Relaxed structures from a DFT study of the Σ11 (113)[1-10] symmetric tilt grain boundary in rock-salt MgO

They can include metastable forms and reference structures, such as a clean host or a free molecule. Learned potentials proposed many of the starting structures, and made any amorphous part.

One form of the boundary (MgO), relaxed in r2SCAN:
{"group": "C2/m", "cell": {"a": 9.859, "b": 2.973, "c": 36.761, "beta": 97.62}, "sites": [["Mg", "2c", 0, 0, 0.5], ["Mg", "4i", 0.0472, 0.5, 0.3277], ["Mg", "4i", 0.0796, 0.5, 0.5697], ["Mg", "4i", 0.0981, 0.5, 0.195], ["Mg", "4i", 0.1051, 0, 0.1223], ["Mg", "4i", 0.1166, 0.5, 0.0523], ["Mg", "4i", 0.1277, 0, 0.9827], ["Mg", "4i", 0.1299, 0, 0.3959], ["Mg", "4i", 0.1385, 0.5, 0.9133], ["Mg", "4i", 0.1474, 0, 0.8447], ["Mg", "4i", 0.1528, 0.5, 0.7787], ["Mg", "4i", 0.1596, 0, 0.64], ["Mg", "4i", 0.2099, 0.5, 0.4652], ["Mg", "4i", 0.2197, 0.5, 0.7124], ["O", "2b", 0, 0.5, 0], ["O", "4i", 0.011, 0, 0.9305], ["O", "4i", 0.0126, 0.5, 0.6204], ["O", "4i", 0.0219, 0.5, 0.8611], ["O", "4i", 0.0327, 0, 0.7928], ["O", "4i", 0.0656, 0, 0.4482], ["O", "4i", 0.0838, 0, 0.6879], ["O", "4i", 0.1453, 0.5, 0.5177], ["O", "4i", 0.1954, 0, 0.34], ["O", "4i", 0.222, 0, 0.1746], ["O", "4i", 0.2256, 0, 0.5877], ["O", "4i", 0.2334, 0.5, 0.1045], ["O", "4i", 0.2436, 0.5, 0.2492], ["O", "4i", 0.2445, 0, 0.0348]]}

One form of the boundary (52 Mg and 52 O atoms), relaxed in r2SCAN:
104
Lattice="5.945 0 0 1.4863 4.9294 0 -0.0695 0.4347 35.4014" pbc="T T T"
O 2.229 2.464 0
O 5.202 2.465 0
Mg 3.714 3.809 0.635
Mg 6.689 3.809 0.634
O 0.743 0.223 1.267
O 3.715 0.225 1.267
Mg 2.228 1.568 1.902
Mg 5.203 1.567 1.899
O 3.717 2.913 2.536
O 6.687 2.912 2.536
Mg 2.228 4.258 3.181
Mg 5.203 4.26 3.16
O 2.227 0.668 3.805
O 5.205 0.672 3.798
Mg 0.739 2.01 4.433
Mg 3.72 2.017 4.429
O 2.218 3.365 5.074
O 5.21 3.361 5.074
Mg 3.782 4.69 5.724
Mg 6.622 4.703 5.713
O 3.73 1.144 6.285
O 0.737 1.082 6.358
Mg 2.268 2.398 6.913
Mg 5.162 2.535 7.01
O 3.665 3.648 7.671
O 6.732 3.563 7.699
Mg 2.2 4.884 7.916
O 0.669 0.213 9.694
Mg 6.748 3.692 9.941
Mg 3.586 3.808 10.062
O 5.147 2.731 10.669
O 2.223 2.565 10.776
Mg 0.705 1.269 11.306
Mg 3.692 1.37 11.475
O 3.722 4.894 11.976
O 6.612 4.93 11.989
Mg 2.178 3.575 12.621
Mg 5.183 3.591 12.61
O 0.703 2.224 13.252
O 3.687 2.241 13.288
Mg 2.189 0.883 13.898
Mg 5.173 0.891 13.907
O 2.193 4.473 14.521
O 5.168 4.476 14.538
Mg 3.684 3.132 15.166
Mg 6.651 3.129 15.162
O 2.192 1.785 15.798
O 5.17 1.785 15.803
Mg 0.708 0.441 16.435
Mg 3.681 0.442 16.433
O 3.68 4.027 17.067
O 6.654 4.026 17.065
Mg 2.193 2.682 17.7
Mg 5.168 2.682 17.702
O 0.707 1.338 18.336
O 3.682 1.338 18.335
Mg 3.681 4.922 18.969
Mg 6.654 4.923 18.966
O 2.192 3.579 19.598
O 5.169 3.579 19.603
Mg 0.711 2.235 20.24
Mg 3.678 2.232 20.236
O 2.193 0.888 20.864
O 5.169 0.891 20.88
Mg 2.189 4.473 21.495
Mg 5.172 4.481 21.503
O 3.675 3.123 22.114
O 6.659 3.14 22.149
Mg 2.179 1.773 22.791
Mg 5.183 1.789 22.781
O 0.75 0.434 23.413
O 3.64 0.47 23.426
Mg 3.67 3.994 23.927
Mg 6.657 4.095 24.096
O 5.139 2.799 24.626
O 2.214 2.633 24.732
Mg 3.776 1.556 25.339
Mg 0.614 1.672 25.46
O 6.693 5.151 25.707
Mg 5.161 0.48 27.485
O 3.697 1.716 27.73
O 0.63 1.801 27.702
Mg 2.199 2.829 28.392
Mg 5.093 2.966 28.488
O 6.624 4.282 29.044
O 3.632 4.22 29.116
Mg 0.739 0.661 29.689
Mg 3.58 0.674 29.678
O 2.151 2.003 30.328
O 5.144 1.999 30.327
Mg 3.642 3.347 30.973
Mg 6.623 3.355 30.969
O 2.157 4.692 31.604
O 5.135 4.696 31.596
Mg 2.159 1.104 32.241
Mg 5.134 1.106 32.22
O 0.675 2.452 32.866
O 3.645 2.451 32.865
Mg 2.158 3.797 33.502
Mg 5.134 3.796 33.5
O 3.646 5.139 34.135
O 6.618 5.141 34.134
Mg 0.672 1.555 34.767
Mg 3.647 1.555 34.767

One form of the boundary (MgO), relaxed in r2SCAN:
{"group": "C2/m", "cell": {"a": 9.859, "b": 2.973, "c": 34.945, "beta": 94.46}, "sites": [["Mg", "2c", 0, 0, 0.5], ["Mg", "4i", 0.0607, 0.5, 0.1957], ["Mg", "4i", 0.0662, 0.5, 0.5732], ["Mg", "4i", 0.0821, 0, 0.1263], ["Mg", "4i", 0.0879, 0.5, 0.741], ["Mg", "4i", 0.0943, 0.5, 0.3225], ["Mg", "4i", 0.1061, 0.5, 0.0544], ["Mg", "4i", 0.131, 0, 0.6485], ["Mg", "4i", 0.1314, 0, 0.9817], ["Mg", "4i", 0.1538, 0, 0.3919], ["Mg", "4i", 0.1572, 0.5, 0.9086], ["Mg", "4i", 0.1805, 0, 0.8333], ["Mg", "4i", 0.2175, 0.5, 0.4638], ["O", "2b", 0, 0.5, 0], ["O", "4i", 0.0102, 0.5, 0.3727], ["O", "4i", 0.0254, 0, 0.9272], ["O", "4i", 0.035, 0, 0.7022], ["O", "4i", 0.051, 0.5, 0.8545], ["O", "4i", 0.0551, 0, 0.7797], ["O", "4i", 0.0759, 0, 0.4454], ["O", "4i", 0.1414, 0.5, 0.5182], ["O", "4i", 0.1871, 0, 0.1816], ["O", "4i", 0.2068, 0, 0.591], ["O", "4i", 0.212, 0.5, 0.1092], ["O", "4i", 0.2284, 0, 0.3366], ["O", "4i", 0.2373, 0, 0.0364]]}

One form of the boundary (MgO), relaxed in r2SCAN:
{"group": "C2/m", "cell": {"a": 9.859, "b": 2.973, "c": 31.373, "beta": 90.95}, "sites": [["Mg", "2c", 0, 0, 0.5], ["Mg", "4i", 0.0335, 0.5, 0.2265], ["Mg", "4i", 0.0505, 0.5, 0.5814], ["Mg", "4i", 0.0536, 0, 0.1425], ["Mg", "4i", 0.0945, 0.5, 0.0607], ["Mg", "4i", 0.098, 0, 0.6658], ["Mg", "4i", 0.1356, 0, 0.9798], ["Mg", "4i", 0.1365, 0.5, 0.3035], ["Mg", "4i", 0.1771, 0.5, 0.8993], ["Mg", "4i", 0.1785, 0, 0.3802], ["Mg", "4i", 0.2217, 0, 0.8201], ["Mg", "4i", 0.2255, 0.5, 0.4598], ["O", "2b", 0, 0.5, 0], ["O", "4i", 0.0177, 0, 0.271], ["O", "4i", 0.0372, 0.5, 0.3578], ["O", "4i", 0.0415, 0, 0.9184], ["O", "4i", 0.0804, 0.5, 0.8344], ["O", "4i", 0.0876, 0, 0.4392], ["O", "4i", 0.1373, 0.5, 0.5201], ["O", "4i", 0.1559, 0, 0.1981], ["O", "4i", 0.1868, 0, 0.6007], ["O", "4i", 0.1896, 0.5, 0.1197], ["O", "4i", 0.2296, 0, 0.0401], ["O", "4i", 0.2356, 0.5, 0.6801]]}

One form of the boundary (MgO), relaxed in r2SCAN:
{"group": "C2/m", "cell": {"a": 9.859, "b": 2.973, "c": 33.907, "beta": 90.88}, "sites": [["Mg", "2b", 0, 0.5, 0], ["Mg", "4i", 0.0002, 0, 0.7005], ["Mg", "4i", 0.0412, 0, 0.9251], ["Mg", "4i", 0.0416, 0.5, 0.3705], ["Mg", "4i", 0.0824, 0.5, 0.8495], ["Mg", "4i", 0.0884, 0, 0.4442], ["Mg", "4i", 0.1027, 0, 0.7718], ["Mg", "4i", 0.1376, 0.5, 0.5189], ["Mg", "4i", 0.1422, 0, 0.1852], ["Mg", "4i", 0.1872, 0.5, 0.1119], ["Mg", "4i", 0.1876, 0, 0.5941], ["Mg", "4i", 0.2291, 0, 0.0374], ["Mg", "4i", 0.2348, 0.5, 0.6721], ["O", "2c", 0, 0, 0.5], ["O", "4i", 0.0198, 0.5, 0.2019], ["O", "4i", 0.0495, 0.5, 0.5749], ["O", "4i", 0.0539, 0, 0.1294], ["O", "4i", 0.0942, 0.5, 0.0557], ["O", "4i", 0.0996, 0, 0.6503], ["O", "4i", 0.1188, 0.5, 0.7306], ["O", "4i", 0.1277, 0.5, 0.3147], ["O", "4i", 0.1355, 0, 0.981], ["O", "4i", 0.1762, 0, 0.3882], ["O", "4i", 0.1772, 0.5, 0.9057], ["O", "4i", 0.2164, 0, 0.8281], ["O", "4i", 0.2254, 0.5, 0.4627]]}

One form of the boundary (52 Mg and 52 O atoms), relaxed in r2SCAN:
104
Lattice="5.945 0 0 1.4863 4.9294 0 1.4854 0.4458 34.5269" pbc="T T T"
O 0.743 2.465 0
O 3.716 2.465 0
Mg 2.229 3.81 0.638
Mg 5.202 3.81 0.636
O 2.23 0.225 1.27
O 5.202 0.224 1.265
Mg 0.741 1.567 1.897
Mg 3.718 1.567 1.895
O 2.232 2.913 2.535
O 5.199 2.913 2.533
Mg 3.718 4.264 3.179
Mg 6.685 4.261 3.183
O 0.733 0.668 3.807
O 3.726 0.674 3.803
Mg 2.234 2.008 4.405
Mg 5.198 2.008 4.41
O 3.729 3.357 5.089
O 6.673 3.363 5.054
Mg 2.268 4.697 5.77
Mg 5.165 4.699 5.783
O 2.233 1.151 6.247
O 5.203 1.072 6.435
Mg 6.715 2.407 6.829
Mg 3.688 2.434 6.92
O 2.143 3.68 7.63
O 5.295 3.631 7.658
Mg 5.18 0.14 8.285
O 3.716 1.418 9.151
Mg 2.227 2.646 9.223
Mg 5.2 2.646 9.306
O 6.688 1.418 9.377
Mg 2.207 0.139 10.244
O 2.322 3.629 10.873
O 5.115 3.678 10.9
Mg 6.66 2.432 11.61
Mg 3.742 2.405 11.7
O 2.23 1.069 12.095
O 5.205 1.148 12.284
Mg 2.192 4.696 12.747
Mg 5.239 4.695 12.76
O 6.702 3.354 13.442
O 3.701 3.36 13.477
Mg 2.225 2.005 14.121
Mg 5.206 2.006 14.125
O 3.705 0.665 14.724
O 6.698 0.672 14.728
Mg 3.713 4.259 15.347
Mg 6.69 4.262 15.35
O 2.226 2.911 15.997
O 5.204 2.911 15.996
Mg 3.713 1.565 16.636
Mg 6.689 1.565 16.637
O 5.201 0.225 17.259
O 3.716 5.151 17.268
Mg 2.227 3.81 17.889
Mg 5.203 3.811 17.891
O 3.712 2.464 18.531
O 6.691 2.464 18.53
Mg 2.226 1.113 19.176
Mg 5.204 1.116 19.18
O 2.218 4.703 19.799
O 5.212 4.71 19.803
Mg 3.711 3.37 20.401
Mg 6.692 3.37 20.406
O 2.215 2.021 21.085
O 5.216 2.015 21.05
Mg 3.677 0.68 21.767
Mg 6.725 0.679 21.779
O 3.712 4.227 22.243
O 6.687 4.306 22.432
Mg 5.175 2.97 22.827
Mg 2.257 2.943 22.917
O 3.802 1.697 23.627
O 6.594 1.746 23.654
Mg 6.71 5.236 24.283
O 2.228 3.957 25.149
Mg 3.716 2.729 25.22
Mg 6.689 2.729 25.304
O 5.201 3.957 25.376
Mg 3.737 5.235 26.242
O 3.622 1.744 26.869
O 6.774 1.695 26.896
Mg 5.229 2.941 27.606
Mg 2.202 2.968 27.697
O 3.714 4.303 28.092
O 6.684 4.224 28.28
Mg 3.752 0.677 28.744
Mg 6.649 0.678 28.757
O 5.187 2.018 29.438
O 2.243 2.012 29.473
Mg 3.719 3.367 30.117
Mg 6.683 3.367 30.122
O 5.191 4.701 30.724
O 8.184 4.708 30.72
Mg 2.231 1.114 31.344
Mg 5.198 1.111 31.348
O 3.718 2.462 31.994
O 6.684 2.462 31.992
Mg 5.199 3.808 32.632
Mg 8.176 3.808 32.63
O 6.687 5.15 33.257
O 3.715 5.152 33.262
Mg 3.714 1.565 33.891
Mg 6.688 1.565 33.889

One form of the boundary (50 Mg and 50 O atoms), relaxed in r2SCAN:
100
Lattice="5.945 0 0 1.4863 4.9294 0 0.2172 -1.6368 34.4614" pbc="T T T"
Mg 0 0 0
Mg 2.973 0 0
O 1.487 1.343 0.633
O 4.458 1.345 0.634
Mg 2.97 2.688 1.268
Mg 5.947 2.688 1.264
O 1.485 4.033 1.9
O 4.46 4.034 1.903
Mg 1.485 0.449 2.546
Mg 4.46 0.452 2.532
O 2.966 1.787 3.175
O 5.951 1.795 3.162
Mg 1.484 3.13 3.797
Mg 4.46 3.135 3.787
O 2.954 4.479 4.435
O 5.962 4.486 4.442
Mg 3.024 0.881 5.114
Mg 5.899 0.905 5.081
O 4.48 2.262 5.639
O 1.464 2.2 5.752
Mg 3.03 3.507 6.269
Mg 5.889 3.66 6.331
O 2.91 -0.142 6.987
O 0.077 -0.252 7.096
Mg 1.479 1.103 7.394
O 1.867 2.002 8.969
Mg 1.599 4.016 8.963
Mg 2.977 0.388 9.645
O 5.987 4.072 10.157
O 3.09 4.061 10.273
Mg 1.584 2.608 10.955
Mg 4.591 2.792 10.971
O 3.125 1.387 11.47
O 6.032 1.466 11.601
Mg 1.54 0.058 12.13
Mg 4.614 0.086 12.095
O 1.596 3.644 12.782
O 4.56 3.677 12.797
Mg 3.089 2.306 13.444
Mg 6.048 2.321 13.452
O 1.599 0.972 14.056
O 4.564 0.972 14.066
Mg 3.082 -0.365 14.683
Mg 6.052 -0.369 14.692
O 3.08 3.214 15.328
O 6.054 3.215 15.331
Mg 1.596 1.869 15.965
Mg 4.567 1.869 15.967
O 3.08 0.526 16.598
O 6.054 0.526 16.596
Mg 1.596 -0.818 17.23
Mg 4.566 -0.818 17.231
O 1.594 2.767 17.865
O 4.568 2.766 17.864
Mg 3.082 1.424 18.495
Mg 6.053 1.424 18.496
O 1.594 0.077 19.13
O 4.569 0.078 19.134
Mg 1.597 3.661 19.77
Mg 4.567 3.657 19.778
O 3.085 2.321 20.395
O 6.049 2.32 20.405
Mg 1.601 0.972 21.009
Mg 4.559 0.987 21.017
O 3.089 -0.385 21.665
O 6.053 -0.352 21.68
Mg 6.108 3.235 22.332
Mg 3.035 3.206 22.366
O 1.617 1.826 22.861
O 4.524 1.906 22.991
Mg 3.057 0.5 23.49
Mg 6.065 0.685 23.506
O 4.558 -0.768 24.188
O 1.661 -0.779 24.304
Mg 4.672 2.905 24.817
Mg 6.05 -0.723 25.498
O 5.781 1.29 25.492
Mg 6.17 2.189 27.067
O 7.572 3.545 27.366
O 4.738 3.434 27.474
Mg 1.76 -0.367 28.131
Mg 4.618 -0.215 28.192
O 6.185 1.093 28.709
O 3.168 1.031 28.823
Mg 4.624 2.412 29.347
Mg 1.749 2.387 29.38
O 1.687 -1.194 30.019
O 4.695 -1.187 30.027
Mg 3.188 0.158 30.674
Mg 6.165 0.162 30.665
O 1.698 1.497 31.299
O 4.682 1.505 31.287
Mg 3.189 2.84 31.93
Mg 6.163 2.844 31.915
O 3.189 -0.741 32.558
O 6.164 -0.741 32.561
Mg 1.701 0.604 33.197
Mg 4.678 0.605 33.194
O 3.191 1.947 33.828
O 6.161 1.949 33.829
